Rb2LiBi (Cmcm)

This crystal was derived from Rb2AgBi (Cmcm; itself a constructed crystal) by replacing Ag by Li.

Our DFT code relaxed the cell in HSE06, with our DFT code's soft PAW datasets, plane waves to 420 eV, Gaussian smearing of 0.02 eV. A copy was also relaxed with r2SCAN (our DFT code), r2SCAN+SOC (our DFT code) and the machine-learned potential PET-OMat-S.

Computing times, on virtual CPUs of a shared AMD EPYC server
Method | k-points | One run
HSE06 (our DFT code) | 4×4×4 | 84 s on 2 CPUs
r2SCAN (our DFT code) | 4×4×4 | 54 s on 1 CPU
r2SCAN+SOC (our DFT code) | 4×4×4 | 59 s on 2 CPUs
TASK (VASP) | 4×4×4 | not given
DD-PBE0 (our DFT code) | 2×2×2 | 41 s on 1 CPU
PET-OMat-S | n/a | under 1 s on 1 CPU
One run is the wall time to compute the 8-atom cell from scratch, at fixed geometry with those k-points, plus any analysis of its bands, orbitals and charges, which differs between methods. One run of DD-PBE0 (our DFT code) leaves out the run for its permittivity.

The crystal is orthorhombic (Cmcm). Its primitive cell in extended XYZ format, in Å:
8
Lattice="5.6302 -4.4633 0 5.6302 4.4633 0 0 0 6.6284" pbc="T T T"
Rb 7.527 -1.226 1.657
Rb 3.734 1.226 4.971
Rb 7.527 1.226 4.971
Rb 3.734 -1.226 1.657
Li 0 0 0
Li 0 0 3.314
Bi 5.63 2.267 1.657
Bi 5.63 -2.267 4.971

Band gap (eV): HSE06 gives 0.80, r2SCAN gives 0.76, r2SCAN+SOC gives 0.45
Formation energy (eV/atom): HSE06 gives −0.475, r2SCAN gives −0.546, r2SCAN+SOC gives −0.536, PET-OMat-S gives −0.391
Volume per atom (Å³): HSE06 gives 41.64, r2SCAN gives 41.56, r2SCAN+SOC gives 41.60, PET-OMat-S gives 42.68
Bulk modulus (GPa): PET-OMat-S gives 11
Harmonic-mean electron mass (m_e): r2SCAN gives 0.144, r2SCAN+SOC gives 0.117
Shear modulus (GPa): PET-OMat-S gives 5
Debye temperature from elasticity (K): PET-OMat-S gives 109

In HSE06 the gap is indirect. TASK in the program VASP disagrees on the band gap, giving 2.00 eV.

At 0 K, HSE06 finds no imaginary vibration at the zone centre.